Ag5CuO2Te (P4/mmm)

This crystal was derived from Na5CuO2Te (P4/mmm; itself a constructed crystal) by replacing Na by Ag.

How was it computed?
Structure relaxed by PBEsol in the program VASP. Relaxed separately: the machine-learned potential MACE-MPA-0 and r2SCAN (VASP).

Computing times, on virtual CPUs of a shared AMD EPYC server
Method | k-points | One run
PBEsol (VASP) | 7×7×4 | 3.7 min on 1 CPU
r2SCAN (VASP) | 7×7×4 | 2.9 min on 6 CPUs
MN15-L (VASP) | 7×7×4 | 28 min on 8 CPUs
HSE06 (VASP) | 4×4×2 | 8.3 min on 16 CPUs
MACE-MPA-0 | n/a | under 1 s on 1 CPU
One run is the wall time to compute the 9-atom cell from scratch, at fixed geometry with those k-points, plus any analysis of its bands, orbitals and charges, which differs between methods.

The cell's proportions changed by 32% as it relaxed. A machine-learned potential finds that this structure, once disturbed, distorts and gains at least 28 meV per atom. The density of states is a broadened average over interpolated bands, and can be 20% or more from the value at the Fermi level itself.

What does the calculation predict?
Formation energy (eV/atom): PBEsol gives −0.016, MACE-MPA-0 gives −0.125
Volume per atom (Å³): PBEsol gives 18.95, MACE-MPA-0 gives 20.46, r2SCAN gives 19.67
Bulk modulus (GPa): MACE-MPA-0 gives 58
Density of states at E_F (states/eV per atom): PBEsol gives 0.16, r2SCAN gives 0.09
Highest phonon at Γ (cm⁻¹): PBEsol gives 641, MACE-MPA-0 gives 561

It has no band gap in PBEsol.

What is known of its stability?
At 0 K, PBEsol finds a vibration that is very soft or unstable.

Where are the atoms?
{"space_group": "P4/mmm (No. 123)", "abc_angstrom": [4.178, 4.178, 9.772], "angles": [90, 90, 90], "sites": [["O", "2g", 0, 0, 0.3174], ["Ag", "1a", 0, 0, 0], ["Ag", "4i", 0, 0.5, 0.2247], ["Cu", "1b", 0, 0, 0.5], ["Te", "1c", 0.5, 0.5, 0]]}